Relaxed structures: Fm-3m PbSe(110) on R-3m RbHoSe2(10-14)

3 cells of PbSe(110) on 2 of RbHoSe2(10-14), with [1-10] along [1-210]; the film is strained by +0.4% and −3.9% in the plane and +2.8% along its normal. The learned potential PET-MAD placed the film on the substrate, for up to three pairs of terminations. DFT then relaxed up to 6 Å on each side of the interface, with the rest of the substrate held and the rest of the film rigid, and the same atoms of each slab alone.

The interface (12 Ho, 33 Pb, 12 Rb and 57 Se atoms), relaxed in r2SCAN+rVV10:
114
Lattice="4.1762 0 0 0 18.5086 0 0 0 56" pbc="T T F"
Se 0.002 2.468 7.508
Rb 2.094 8.978 7.497
Se 0.002 11.722 7.508
Rb 2.094 18.232 7.497
Ho 2.086 4.283 7.995
Se 0 6.285 7.957
Ho 2.086 13.538 7.995
Se 0 15.54 7.957
Rb 0.001 1.654 10.824
Se 2.087 4.351 10.755
Ho 4.174 6.362 10.841
Rb 0.001 10.908 10.824
Se 2.087 13.605 10.755
Ho 4.174 15.616 10.841
Se 2.087 8.289 11.05
Se 2.087 17.543 11.05
Se 0 6.275 13.752
Se 0 15.529 13.752
Rb 2.088 3.6 13.972
Ho 2.088 8.228 13.972
Rb 2.088 12.855 13.972
Ho 2.088 17.482 13.972
Se 0 0.926 14.192
Se 0 10.18 14.192
Se 2.088 8.159 16.838
Se 2.088 17.414 16.838
Ho 0 0.858 17.059
Rb 0 5.485 17.059
Ho 0 10.112 17.059
Rb 0 14.739 17.059
Se 2.088 2.811 17.279
Se 2.088 12.065 17.279
Se 0.001 0.781 19.893
Se 0 10.073 19.974
Ho 2.089 2.702 20.082
Se 0.001 4.706 20.204
Rb 2.089 7.412 20.187
Rb 2.089 16.624 20.217
Ho 2.088 12.019 20.254
Se 0 13.959 20.465
Se 2.089 2.702 22.885
Ho 0.001 4.585 22.915
Rb 0.002 0.17 23.193
Se 2.088 12.024 23.211
Rb 0.005 9.179 23.329
Ho 0 14.061 23.356
Se 2.088 6.377 23.551
Se 2.087 15.982 23.6
Se 4.16 1.638 26.258
Pb 4.157 5.294 26.259
Se 4.165 14.047 26.31
Pb 4.158 11.24 26.376
Pb 4.156 17.209 26.394
Se 4.161 8.046 26.492
Pb 2.071 1.84 28.213
Se 2.073 4.923 28.264
Se 2.072 11.08 28.374
Pb 2.074 14.165 28.426
Se 2.071 17.179 28.415
Pb 2.072 8.012 28.489
Se 4.162 14.052 30.738
Se 4.16 1.748 30.767
Pb 4.16 4.9 30.763
Se 4.161 7.889 30.822
Pb 4.16 11.093 30.799
Pb 4.16 17.347 30.787
Pb 2.073 1.776 32.927
Se 2.073 4.861 32.927
Pb 2.073 7.945 32.927
Se 2.073 11.03 32.927
Pb 2.073 14.115 32.927
Se 2.073 17.2 32.927
Se 4.161 1.776 35.16
Pb 4.161 4.861 35.16
Se 4.161 7.945 35.16
Pb 4.161 11.03 35.16
Se 4.161 14.115 35.16
Pb 4.161 17.2 35.16
Pb 2.073 1.776 37.393
Se 2.073 4.861 37.393
Pb 2.073 7.945 37.393
Se 2.073 11.03 37.393
Pb 2.073 14.115 37.393
Se 2.073 17.2 37.393
Se 4.161 1.776 39.626
Pb 4.161 4.861 39.626
Se 4.161 7.945 39.626
Pb 4.161 11.03 39.626
Se 4.161 14.115 39.626
Pb 4.161 17.2 39.626
Pb 2.073 1.776 41.859
Se 2.073 4.861 41.859
Pb 2.073 7.945 41.859
Se 2.073 11.03 41.859
Pb 2.073 14.115 41.859
Se 2.073 17.2 41.859
Se 4.158 1.749 43.988
Pb 4.161 4.911 43.991
Se 4.158 7.919 43.988
Pb 4.161 11.081 43.991
Se 4.158 14.088 43.988
Pb 4.161 17.25 43.991
Se 2.073 4.853 46.445
Se 2.073 11.023 46.445
Se 2.073 17.192 46.445
Pb 2.072 1.79 46.459
Pb 2.072 7.96 46.459
Pb 2.072 14.129 46.459
Pb 4.166 5.057 48.429
Pb 4.166 11.227 48.429
Pb 4.166 17.396 48.429
Se 4.17 1.685 48.456
Se 4.17 7.855 48.456
Se 4.17 14.024 48.456

The strained slab of Fm-3m PbSe(110) alone (33 Pb and 33 Se atoms), relaxed in r2SCAN+rVV10:
66
Lattice="4.1762 0 0 0 18.5086 0 0 0 35.84" pbc="T T F"
Se 4.158 1.761 6.848
Se 4.159 7.931 6.849
Se 4.158 14.1 6.849
Pb 4.16 5.124 6.916
Pb 4.16 11.293 6.916
Pb 4.16 17.461 6.915
Pb 2.07 1.872 8.852
Se 2.072 4.915 8.882
Pb 2.07 8.041 8.854
Se 2.072 11.084 8.882
Pb 2.07 14.211 8.853
Se 2.072 17.254 8.882
Se 4.159 1.738 11.311
Pb 4.159 5.006 11.34
Se 4.159 7.908 11.312
Pb 4.159 11.175 11.34
Se 4.159 14.076 11.312
Pb 4.159 17.346 11.34
Pb 2.071 1.817 13.462
Se 2.071 4.901 13.462
Pb 2.071 7.986 13.462
Se 2.071 11.071 13.462
Pb 2.071 14.156 13.462
Se 2.071 17.24 13.462
Se 4.159 1.817 15.695
Pb 4.159 4.901 15.695
Se 4.159 7.986 15.695
Pb 4.159 11.071 15.695
Se 4.159 14.156 15.695
Pb 4.159 17.24 15.695
Pb 2.071 1.817 17.929
Se 2.071 4.901 17.929
Pb 2.071 7.986 17.929
Se 2.071 11.071 17.929
Pb 2.071 14.156 17.929
Se 2.071 17.24 17.929
Se 4.159 1.817 20.162
Pb 4.159 4.901 20.162
Se 4.159 7.986 20.162
Pb 4.159 11.071 20.162
Se 4.159 14.156 20.162
Pb 4.159 17.24 20.162
Pb 2.071 1.817 22.395
Se 2.071 4.901 22.395
Pb 2.071 7.986 22.395
Se 2.071 11.071 22.395
Pb 2.071 14.156 22.395
Se 2.071 17.24 22.395
Se 4.157 1.79 24.524
Pb 4.159 4.952 24.526
Se 4.157 7.959 24.524
Pb 4.159 11.121 24.526
Se 4.157 14.129 24.524
Pb 4.159 17.291 24.526
Pb 2.07 1.831 26.995
Se 2.071 4.894 26.98
Pb 2.07 8 26.995
Se 2.071 11.063 26.98
Pb 2.07 14.17 26.995
Se 2.071 17.233 26.98
Se 4.168 1.726 28.992
Pb 4.165 5.098 28.964
Se 4.168 7.895 28.992
Pb 4.165 11.267 28.964
Se 4.168 14.065 28.992
Pb 4.165 17.437 28.964
